Relaxed structures from a DFT study of one Pd atom on free-standing monolayer 1T-TiS2 with one S vacancy in the upper face

They can include metastable forms and reference structures, such as a clean host or a free molecule. Learned potentials proposed many of the starting structures, and made any amorphous part.

A slab (PdS31Ti16, net moment 1 μB), relaxed in r2SCAN+rVV10:
48
Lattice="13.645 0 0 -6.8225 11.8169 0 0 0 17" pbc="T T F"
S 10.122 2.03 6.846
S 6.821 7.732 6.832
S 3.515 2.029 6.855
S 5.132 4.917 6.947
S 8.504 4.918 6.939
S 1.691 10.826 6.948
S 0 1.976 6.97
S 6.818 1.96 6.959
S -1.664 4.911 7.011
S 1.669 4.911 7.009
S -3.389 7.846 6.96
S -0.001 7.859 6.966
S 3.396 7.852 6.953
S -1.69 10.83 6.957
S -5.153 10.86 6.957
S 5.164 10.867 6.967
Ti 1.902 1.083 8.129
Ti 11.733 1.097 8.126
Ti 6.831 9.547 8.109
Ti 3.429 3.987 8.335
Ti 10.204 3.984 8.333
Ti -3.397 9.831 8.338
Ti 3.395 9.853 8.324
Ti 5.182 0.975 8.406
Ti 8.464 0.984 8.391
Ti 6.825 3.937 8.423
Ti 5.059 6.828 8.384
Ti 8.583 6.809 8.39
Ti -1.705 6.874 8.389
Ti 1.689 6.889 8.366
Ti -0.003 9.814 8.353
Ti -0.011 3.885 8.522
S 3.336 0.023 9.71
S 10.293 0.024 9.706
S 5.186 8.9 9.683
S 8.454 8.905 9.694
S 1.865 2.918 9.799
S 5.124 2.947 9.779
S 8.506 2.944 9.783
S 11.777 2.919 9.812
S -3.412 5.92 9.815
S 0.002 5.898 9.835
S 3.408 5.92 9.8
S 6.815 5.906 9.785
S -1.728 8.882 9.778
S 1.722 8.881 9.77
S -0.004 11.81 9.809
Pd 0.003 1.623 10.168

A slab (PdS31Ti16), relaxed in r2SCAN+rVV10:
48
Lattice="13.645 0 0 -6.8225 11.8169 0 0 0 17" pbc="T T F"
S 10.105 2.044 6.719
S 3.551 2.05 6.704
S 6.822 7.717 6.704
S 0.009 1.949 6.768
S -1.729 4.93 6.802
S 1.737 4.942 6.795
S 5.163 4.897 6.844
S 3.411 7.841 6.795
S -3.424 7.866 6.816
S -0.011 7.884 6.786
S -1.701 10.85 6.816
S 1.688 10.85 6.802
S 5.139 10.835 6.767
S -5.188 10.873 6.849
S 6.831 1.982 6.865
S 8.521 4.91 6.865
Ti 11.785 1.074 7.89
Ti 1.955 1.165 7.971
Ti 6.791 9.542 7.972
Ti 0.003 3.995 8.151
Ti -1.698 6.925 8.201
Ti 1.699 6.897 8.196
Ti -0.023 9.825 8.201
Ti 3.364 9.817 8.151
Ti -3.454 9.873 8.186
Ti 5.219 0.977 8.27
Ti 8.512 0.97 8.286
Ti 6.846 3.926 8.336
Ti 3.462 4.012 8.261
Ti 10.238 3.96 8.286
Ti 5.079 6.813 8.261
Ti 8.586 6.809 8.27
S 3.329 0.048 9.559
S 1.685 2.881 9.556
S -1.651 2.957 9.587
S -0.004 5.907 9.604
S -1.732 8.878 9.616
S 1.705 8.867 9.604
S 5.169 8.917 9.556
S 8.445 8.91 9.559
S 3.436 11.767 9.587
S 5.113 2.947 9.681
S 8.558 2.937 9.707
S -3.391 5.935 9.678
S 3.372 5.931 9.677
S 6.826 5.915 9.681
S -0.013 11.786 9.678
Pd 12.359 0.743 10.296

A slab (PdS31Ti16), relaxed in r2SCAN+rVV10:
48
Lattice="13.645 0 0 -6.8225 11.8169 0 0 0 17" pbc="T T F"
Pd -6.818 11.813 6.784
S 3.578 2.071 7.146
S 10.054 2.07 7.136
S -0.002 2.221 7.135
S 6.814 7.679 7.144
S -4.888 10.701 7.125
S 4.897 10.711 7.13
S 6.814 1.991 7.334
S 5.117 4.918 7.347
S 8.497 4.912 7.323
S -1.723 4.99 7.357
S 1.727 4.98 7.367
S -3.359 7.829 7.361
S 3.374 7.828 7.362
S -0.001 7.88 7.401
S -1.641 10.816 7.363
S 1.64 10.822 7.356
Ti 1.957 1.117 8.314
Ti 11.679 1.146 8.321
Ti 6.843 9.554 8.321
Ti 10.191 4.018 8.749
Ti 8.582 6.825 8.75
Ti 3.396 9.858 8.737
Ti 5.194 0.964 8.761
Ti 8.445 0.979 8.753
Ti 6.82 3.941 8.821
Ti -0.021 3.964 8.751
Ti 3.421 4.013 8.777
Ti 5.063 6.844 8.771
Ti -1.711 6.888 8.814
Ti 1.68 6.915 8.777
Ti -3.386 9.828 8.76
Ti 0.004 9.839 8.803
S 3.282 0.072 10
S 10.353 0.075 10
S 1.708 2.806 9.995
S 11.939 2.813 10.007
S 5.245 8.933 9.994
S 8.405 8.94 10.006
S 6.823 0.009 10.213
S 5.102 2.945 10.165
S 8.535 2.95 10.166
S -3.413 5.911 10.216
S 0.006 5.866 10.203
S 3.421 5.905 10.21
S 6.822 5.924 10.164
S -1.742 8.889 10.21
S 1.745 8.883 10.198

A slab (PdS31Ti16), relaxed in r2SCAN+rVV10:
48
Lattice="13.645 0 0 -6.8225 11.8169 0 0 0 17" pbc="T T F"
Pd 1.72 0.992 6.407
S 3.562 2.064 7.625
S 10.079 2.054 7.581
S 6.815 7.706 7.586
S -0.031 1.95 7.719
S 6.817 1.993 7.733
S -1.722 4.946 7.713
S 1.722 4.929 7.728
S 5.125 4.92 7.746
S 8.494 4.908 7.728
S -3.397 7.851 7.718
S -0.004 7.879 7.705
S 3.415 7.861 7.713
S -5.133 10.806 7.697
S -1.689 10.84 7.723
S 1.692 10.841 7.705
S 5.173 10.865 7.733
Ti 6.836 9.536 8.846
Ti 11.659 1.151 8.854
Ti 1.964 1.125 8.96
Ti -0.043 3.947 9.094
Ti 1.68 6.918 9.093
Ti -3.42 9.822 9.106
Ti 0.002 9.832 9.11
Ti 3.417 9.867 9.073
Ti 5.199 0.966 9.166
Ti 8.445 0.983 9.156
Ti 6.823 3.94 9.222
Ti 3.428 4.013 9.179
Ti 10.183 4.021 9.154
Ti 5.073 6.837 9.176
Ti 8.581 6.816 9.156
Ti -1.701 6.899 9.153
S 5.193 8.904 10.445
S 3.348 0.024 10.49
S 10.298 0.041 10.453
S 1.702 2.884 10.483
S 11.941 2.87 10.463
S 0.007 5.895 10.526
S -1.716 8.879 10.532
S 1.73 8.876 10.513
S 8.453 8.914 10.463
S 5.106 2.948 10.57
S 8.531 2.951 10.575
S -3.387 5.929 10.593
S 3.394 5.931 10.576
S 6.821 5.921 10.574
S 0.006 11.79 10.579

A slab (PdS31Ti16), relaxed in r2SCAN+rVV10:
48
Lattice="13.645 0 0 -6.8225 11.8169 0 0 0 17" pbc="T T F"
Pd 6.828 9.839 6.411
S 3.554 2.067 7.584
S 10.082 2.066 7.576
S 6.809 7.708 7.624
S -0.001 1.922 7.726
S 6.816 2.01 7.73
S -1.718 4.946 7.706
S 1.72 4.939 7.717
S 5.119 4.924 7.743
S 8.5 4.921 7.723
S -3.406 7.871 7.725
S -0.003 7.89 7.708
S 3.414 7.871 7.728
S -1.678 10.842 7.72
S 1.68 10.845 7.712
S -5.104 10.866 7.704
S 5.127 10.88 7.726
Ti 1.975 1.14 8.842
Ti 11.66 1.164 8.852
Ti 6.837 9.554 8.971
Ti -0.019 3.933 9.083
Ti -1.7 6.901 9.123
Ti 1.673 6.912 9.094
Ti -0.003 9.839 9.145
Ti -3.399 9.871 9.114
Ti 3.392 9.89 9.09
Ti 5.204 0.98 9.155
Ti 8.436 0.994 9.15
Ti 6.823 3.947 9.218
Ti 3.436 4.017 9.176
Ti 10.188 4.027 9.151
Ti 8.584 6.833 9.157
Ti 5.065 6.85 9.173
S 1.708 2.874 10.447
S 3.331 0.052 10.46
S 10.304 0.052 10.458
S 11.937 2.887 10.457
S 0.004 5.89 10.517
S -1.718 8.878 10.536
S 1.722 8.876 10.524
S 5.172 8.907 10.487
S 8.482 8.914 10.5
S 5.106 2.957 10.57
S 8.531 2.961 10.571
S -3.38 5.929 10.583
S 3.384 5.921 10.574
S 6.822 5.927 10.567
S -0.001 11.803 10.589

A slab (PdS31Ti16), relaxed in r2SCAN+rVV10:
48
Lattice="13.645 0 0 -6.8225 11.8169 0 0 0 17" pbc="T T F"
Pd 0.001 0 6.784
S 3.585 2.074 7.137
S 10.063 2.078 7.143
S -0.007 2.221 7.133
S 6.828 7.682 7.146
S -4.899 10.705 7.135
S 4.89 10.706 7.129
S 6.827 2.003 7.324
S 5.142 4.919 7.328
S 8.525 4.926 7.35
S -1.733 4.98 7.366
S 1.723 4.988 7.356
S -3.376 7.83 7.369
S 3.36 7.834 7.363
S -0.001 7.879 7.403
S -1.639 10.814 7.359
S 1.639 10.81 7.361
Ti 1.973 1.136 8.33
Ti 11.673 1.111 8.314
Ti 6.803 9.561 8.314
Ti 5.208 0.982 8.747
Ti 0.007 3.95 8.742
Ti 3.447 4.014 8.748
Ti -3.39 9.855 8.75
Ti 8.441 0.971 8.751
Ti 6.823 3.94 8.819
Ti 10.216 4.009 8.776
Ti 5.056 6.833 8.754
Ti 8.584 6.848 8.78
Ti -1.677 6.911 8.781
Ti 1.697 6.889 8.802
Ti 3.373 9.836 8.767
Ti -0.004 9.853 8.815
S 3.287 0.07 10.008
S 10.358 0.069 10.006
S 1.702 2.815 10.004
S 11.929 2.806 9.995
S 5.238 8.938 10.002
S 8.391 8.933 9.996
S 6.813 -0.001 10.216
S 8.535 2.946 10.166
S 5.104 2.951 10.162
S -0.009 5.865 10.2
S 3.408 5.906 10.211
S 6.815 5.925 10.163
S 10.215 5.9 10.212
S -1.751 8.878 10.205
S 1.739 8.882 10.21

A slab (PdS31Ti16), relaxed in r2SCAN+rVV10:
48
Lattice="13.645 0 0 -6.8225 11.8169 0 0 0 17" pbc="T T F"
S -0.003 2.02 7.01
S -5.093 10.836 7.01
S 5.088 10.837 7.012
S 3.478 2.026 7.1
S 10.164 2.03 7.101
S -1.732 4.949 7.13
S 1.727 4.946 7.129
S 6.823 7.821 7.102
S -3.421 7.877 7.131
S -0.002 7.899 7.128
S 3.42 7.877 7.13
S -1.694 10.871 7.131
S 1.688 10.873 7.13
S 6.821 2.004 7.186
S 5.125 4.938 7.185
S 8.514 4.938 7.186
Ti 1.724 1.016 8.334
Ti 11.914 1.023 8.337
Ti 6.823 9.846 8.339
Ti 0.003 3.965 8.5
Ti -1.71 6.911 8.534
Ti 1.701 6.921 8.529
Ti -3.407 9.86 8.503
Ti 0 9.869 8.532
Ti 3.411 9.869 8.5
Ti 5.106 0.999 8.575
Ti 8.525 0.999 8.577
Ti 3.406 3.963 8.576
Ti 6.823 3.953 8.604
Ti 10.238 3.961 8.573
Ti 5.112 6.917 8.576
Ti 8.524 6.916 8.575
S 3.318 0.02 9.891
S 10.322 0.019 9.892
S -1.661 2.897 9.89
S 1.655 2.897 9.889
S -0.001 5.913 9.926
S -1.722 8.891 9.928
S 1.717 8.889 9.926
S -5.162 8.963 9.892
S 5.158 8.963 9.891
Pd 0.001 0.022 9.951
S 6.82 0.003 9.969
S 5.095 2.963 9.99
S 8.544 2.964 9.99
S -3.399 5.937 9.969
S 3.397 5.937 9.967
S 6.822 5.952 9.99

A slab (S31Ti16), relaxed in r2SCAN+rVV10:
47
Lattice="13.645 0 0 -6.8225 11.8169 0 0 0 17" pbc="T T F"
S 3.544 2.056 7.005
S 10.085 2.056 7.001
S 6.814 7.72 7.006
S 6.811 2.002 7.135
S -1.719 4.94 7.126
S 1.715 4.931 7.135
S 8.493 4.917 7.135
S -3.402 7.862 7.132
S -0.005 7.881 7.124
S 3.411 7.866 7.136
S -1.688 10.832 7.132
S 1.685 10.835 7.127
S -5.151 10.851 7.127
S -0.007 1.906 7.161
S 5.115 4.925 7.154
S 5.168 10.869 7.163
Ti 1.975 1.117 8.271
Ti 11.649 1.152 8.295
Ti 6.843 9.544 8.273
Ti -0.021 3.923 8.499
Ti -1.703 6.897 8.548
Ti 1.667 6.916 8.509
Ti -3.411 9.848 8.519
Ti -0.001 9.842 8.548
Ti 3.415 9.876 8.502
Ti 5.201 0.973 8.567
Ti 8.43 0.987 8.56
Ti 6.821 3.941 8.621
Ti 3.43 4.006 8.582
Ti 10.185 4.021 8.559
Ti 5.065 6.842 8.583
Ti 8.58 6.826 8.567
S 3.333 0.039 9.877
S 10.291 0.039 9.882
S 1.711 2.871 9.863
S 11.934 2.886 9.881
S 0.005 5.888 9.936
S -1.728 8.875 9.947
S 1.725 8.868 9.937
S 5.192 8.899 9.865
S 8.455 8.91 9.878
S 5.104 2.951 9.977
S 8.524 2.957 9.979
S -3.387 5.925 9.999
S 3.394 5.918 9.984
S 6.819 5.92 9.977
S -0.003 11.788 9.999
